Relaxed crystal structures

Mg3Te2Se2 (P21/c), relaxed in HSEsol:
{"group": "P2_1/c", "cell": {"a": 8.317, "b": 7.173, "c": 6.975, "beta": 112.48}, "sites": [["Mg", "2a", 0, 0, 0], ["Mg", "4e", 0.3789, 0.4047, 0.1218], ["Te", "4e", 0.1027, 0.6133, 0.1568], ["Se", "4e", 0.3326, 0.4186, 0.7352]]}

RbCuMg3Te4 (Pm), relaxed in HSEsol:
{"group": "Pm", "cell": {"a": 7.791, "b": 4.498, "c": 9.074, "beta": 87.72}, "sites": [["Rb", "1a", 0, 0, 0], ["Cu", "1b", 0.1658, 0.5, 0.5975], ["Mg", "1a", 0.6466, 0, 0.6383], ["Mg", "1a", 0.3252, 0, 0.3948], ["Mg", "1b", 0.8525, 0.5, 0.4084], ["Te", "1a", 0.2986, 0, 0.6955], ["Te", "1b", 0.8385, 0.5, 0.7154], ["Te", "1a", 0.6768, 0, 0.3174], ["Te", "1b", 0.1762, 0.5, 0.2785]]}

RbLiMg7Te6Se2 (P3m1), relaxed in HSEsol:
{"group": "P3m1", "cell": {"a": 9.03, "c": 9.103}, "sites": [["Rb", "1a", 0, 0, -0.0106], ["Li", "1b", "1/3", "2/3", 0.6154], ["Mg", "3d", 0.8309, 0.1691, 0.613], ["Mg", "3d", 0.177, 0.823, 0.392], ["Mg", "1c", "2/3", "1/3", 0.3669], ["Te", "3d", 0.1683, 0.8317, 0.7021], ["Te", "3d", 0.8374, 0.1626, 0.2934], ["Se", "1c", "2/3", "1/3", 0.654], ["Se", "1b", "1/3", "2/3", 0.3207]]}

RbLiMg5Zn2Te8 (Cm), relaxed in HSEsol:
{"group": "Cm", "cell": {"a": 15.565, "b": 9.055, "c": 9.088, "beta": 92.16}, "sites": [["Rb", "2a", -0.0107, 0, -0.0041], ["Li", "2a", 0.8362, 0, 0.5987], ["Zn", "2a", 0.3371, 0, 0.612], ["Zn", "2a", 0.6697, 0, 0.3988], ["Mg", "4b", 0.5833, 0.2419, 0.6177], ["Mg", "2a", 0.162, 0, 0.392], ["Mg", "4b", 0.9102, 0.2442, 0.3907], ["Te", "2a", 0.6771, 0, 0.6933], ["Te", "2a", 0.1726, 0, 0.7042], ["Te", "4b", 0.9144, 0.2537, 0.6997], ["Te", "2a", 0.3279, 0, 0.3057], ["Te", "2a", 0.8228, 0, 0.2807], ["Te", "4b", 0.5802, 0.2409, 0.2995]]}

RbCuMg3Te4 (C2/m), relaxed in HSEsol:
{"group": "C2/m", "cell": {"a": 15.347, "b": 9.116, "c": 8.867, "beta": 92.7}, "sites": [["Rb", "2a", 0, 0, 0], ["Rb", "2b", 0, 0.5, 0], ["Cu", "4i", 0.3366, 0, 0.5797], ["Mg", "4i", 0.8329, 0, 0.6141], ["Mg", "8j", 0.589, 0.2483, 0.6158], ["Te", "4i", 0.6705, 0, 0.7271], ["Te", "4i", 0.1808, 0, 0.7023], ["Te", "8j", 0.9163, 0.2611, 0.7025]]}

RbLiMg5Zn2Te8 (C2), relaxed in r2SCAN:
{"group": "C2", "cell": {"a": 12.909, "b": 12.91, "c": 8.598, "beta": 112.85}, "sites": [["Rb", "2a", 0, 0.003, 0], ["Li", "2b", 0, 0.1234, 0.5], ["Mg", "2b", 0, 0.3645, 0.5], ["Mg", "2b", 0, 0.6267, 0.5], ["Mg", "2b", 0, 0.883, 0.5], ["Mg", "4c", 0.2444, 0.1258, 0.5146], ["Zn", "4c", 0.2454, 0.3732, 0.4688], ["Te", "4c", 0.3178, 0.9942, 0.3155], ["Te", "4c", 0.8195, 0.996, 0.2821], ["Te", "4c", 0.0748, 0.2489, 0.2919], ["Te", "4c", 0.0781, 0.7581, 0.3016]]}

RbMg3AuTe4 (R-3m), relaxed in HSEsol:
{"group": "R-3m", "cell": {"a": 9.021, "c": 26.419}, "sites": [["Rb", "6c", 0, 0, 0.1674], ["Au", "6c", 0, 0, 0.3152], ["Mg", "18h", 0.1742, 0.8258, 0.04], ["Te", "18h", 0.8291, 0.1709, 0.0679], ["Te", "6c", 0, 0, 0.4205]]}
